Relaxed structures: V(110) on LiAlO2(100) (γ-LiAlO2 structure)

The metal film is strained to fit the substrate, and the learned potential PET-MAD placed it. DFT then relaxed the substrate's upper half and the film's two nearest planes, with the rest of the film rigid.

The interface (16 Al, 16 Li, 32 O and 40 V atoms), relaxed in r2SCAN+rVV10:
104
Lattice="5.1427 0 0 0 12.466 0 0 0 28.0318" pbc="T T F"
O 3.556 4.711 5.5
O 3.556 10.944 5.5
Li 1.772 4.626 5.553
Li 1.772 10.859 5.553
O 3.462 1.395 5.662
O 3.462 7.628 5.662
Al 1.791 1.472 5.856
Al 1.791 7.705 5.856
O 0.86 0.061 5.994
Li 4.214 3.12 5.992
O 0.86 6.294 5.994
Li 4.214 9.353 5.992
Al 4.231 6.111 6.153
Al 4.231 12.344 6.153
O 1.057 2.955 6.252
O 1.057 9.188 6.252
Al 0.855 3.137 8.02
O 4.117 6.112 7.959
Al 0.855 9.37 8.02
O 4.117 12.345 7.959
Li 0.889 6.19 8.099
Li 0.889 12.423 8.099
O 4.273 3.225 8.186
O 4.273 9.458 8.186
O 1.718 4.545 8.563
O 1.718 10.778 8.563
Li 3.53 1.558 8.671
Al 3.472 4.675 8.729
Li 3.53 7.791 8.671
Al 3.472 10.908 8.729
O 1.504 1.688 8.777
O 1.504 7.921 8.777
Al 1.669 1.521 10.528
O 3.589 4.759 10.506
Al 1.645 7.72 10.542
O 3.619 10.972 10.505
Li 1.614 4.591 10.579
O 3.409 1.366 10.746
Li 1.649 10.848 10.742
O 3.395 7.632 10.75
Li 4.287 9.264 10.761
O 0.861 0.058 10.939
O 0.844 6.242 10.918
Al 4.285 6.18 11.248
Al 4.308 12.406 11.249
Li 4.128 3.069 11.254
O 1.068 2.919 11.426
O 0.891 9.095 11.374
O 4.229 6.105 13.006
O 4.247 12.314 13.01
Al 0.685 2.96 13.158
Al 0.782 9.199 13.156
Li 3.25 1.417 13.312
O 4.114 2.995 13.268
O 1.475 10.799 13.443
Li 3.224 4.564 13.472
Li 3.321 7.647 13.526
Li 3.308 10.799 13.549
O 1.496 7.637 13.654
O 1.424 1.48 13.913
O 1.325 4.465 13.911
Al 0.567 6.138 13.976
O 4.314 9.217 13.962
Al 0.602 12.271 13.964
V 1.722 1.59 15.926
V 4.141 9.234 15.861
V 1.031 4.345 15.979
V 4.478 1.675 16.307
V 2.413 6.754 16.306
V 3.471 4.278 16.388
V 1.521 9.238 16.407
V 2.929 11.709 16.378
V 4.97 6.766 16.508
V 0.342 11.669 16.528
V 0.097 2.975 18.198
V 2.661 3.006 18.203
V 3.205 7.962 18.246
V 1.131 0.512 18.288
V 3.711 0.515 18.278
V 1.663 5.503 18.264
V 4.208 5.462 18.315
V 0.655 8.002 18.341
V 4.745 10.427 18.324
V 2.184 10.465 18.313
V 1.908 1.745 20.343
V 4.48 1.745 20.343
V 0.88 4.238 20.343
V 3.451 4.238 20.343
V 2.423 6.731 20.343
V 4.994 6.731 20.343
V 1.394 9.224 20.343
V 3.966 9.224 20.343
V 0.366 11.717 20.343
V 2.937 11.717 20.343
V 1.137 0.498 22.448
V 3.708 0.498 22.448
V 0.108 2.991 22.448
V 2.68 2.991 22.448
V 1.651 5.484 22.448
V 4.223 5.484 22.448
V 0.623 7.978 22.448
V 3.194 7.978 22.448
V 2.166 10.471 22.448
V 4.737 10.471 22.448

The substrate's slab alone (16 Al, 16 Li and 32 O atoms), relaxed in r2SCAN+rVV10:
64
Lattice="5.1427 0 0 0 12.466 0 0 0 28.0318" pbc="T T F"
O 3.556 4.711 5.5
O 3.556 10.944 5.5
Li 1.772 4.626 5.553
Li 1.772 10.859 5.553
O 3.462 1.395 5.662
O 3.462 7.628 5.662
Al 1.791 1.472 5.856
Al 1.791 7.705 5.856
O 0.86 0.061 5.994
Li 4.214 3.12 5.992
O 0.86 6.294 5.994
Li 4.214 9.353 5.992
Al 4.231 6.111 6.153
Al 4.231 12.344 6.153
O 1.057 2.955 6.252
O 1.057 9.188 6.252
Al 0.855 3.137 8.02
O 4.117 6.112 7.959
Al 0.855 9.37 8.02
O 4.117 12.345 7.959
Li 0.889 6.19 8.099
Li 0.889 12.423 8.099
O 4.273 3.225 8.186
O 4.273 9.458 8.186
O 1.718 4.545 8.563
O 1.718 10.778 8.563
Li 3.53 1.558 8.671
Al 3.472 4.675 8.729
Li 3.53 7.791 8.671
Al 3.472 10.908 8.729
O 1.504 1.688 8.777
O 1.504 7.921 8.777
Al 1.685 1.617 10.54
O 3.623 4.834 10.494
Al 1.685 7.85 10.54
O 3.623 11.067 10.494
Li 1.645 4.664 10.612
Li 1.645 10.897 10.612
O 3.424 1.443 10.676
O 3.424 7.676 10.676
O 0.887 0.153 11.213
O 0.887 6.386 11.213
Al 4.205 0.024 11.303
O 1.051 3.038 11.291
Al 4.205 6.257 11.303
O 1.051 9.271 11.291
Li 4.149 3.142 11.355
Li 4.149 9.375 11.355
Al 0.915 0.026 13.132
Al 0.88 3.119 13.096
O 4.278 6.217 13.07
Al 0.915 6.259 13.132
Al 0.88 9.352 13.096
O 4.278 12.45 13.07
O 4.312 3.128 13.274
O 4.312 9.361 13.274
O 1.588 4.705 13.525
O 1.588 10.938 13.525
O 1.583 1.555 13.625
O 1.583 7.788 13.625
Li 3.454 1.608 13.717
Li 3.445 4.633 13.723
Li 3.454 7.841 13.717
Li 3.445 10.866 13.723

The strained film alone (40 V atoms), relaxed in r2SCAN+rVV10:
40
Lattice="5.1427 0 0 0 12.466 0 0 0 28.0318" pbc="T T F"
V 1.797 1.531 16.155
V 4.369 1.531 16.155
V 0.769 4.024 16.155
V 3.34 4.024 16.155
V 2.312 6.518 16.155
V 4.883 6.518 16.155
V 1.283 9.011 16.155
V 3.854 9.011 16.155
V 0.255 11.504 16.155
V 2.826 11.504 16.155
V 1.026 0.284 18.09
V 3.597 0.284 18.09
V 2.569 2.777 18.09
V 5.14 2.777 18.09
V 1.54 5.27 18.09
V 4.111 5.27 18.09
V 0.512 7.763 18.09
V 3.083 7.763 18.09
V 2.054 10.256 18.09
V 4.626 10.256 18.09
V 1.798 1.529 20.156
V 4.37 1.529 20.156
V 0.77 4.023 20.156
V 3.341 4.023 20.156
V 2.313 6.516 20.156
V 4.884 6.516 20.156
V 1.284 9.009 20.156
V 3.856 9.009 20.156
V 0.256 11.502 20.156
V 2.827 11.502 20.156
V 1.027 0.283 22.261
V 3.598 0.283 22.261
V 2.57 2.776 22.261
V 5.141 2.776 22.261
V 1.541 5.269 22.261
V 4.113 5.269 22.261
V 0.513 7.762 22.261
V 3.084 7.762 22.261
V 2.056 10.256 22.261
V 4.627 10.256 22.261
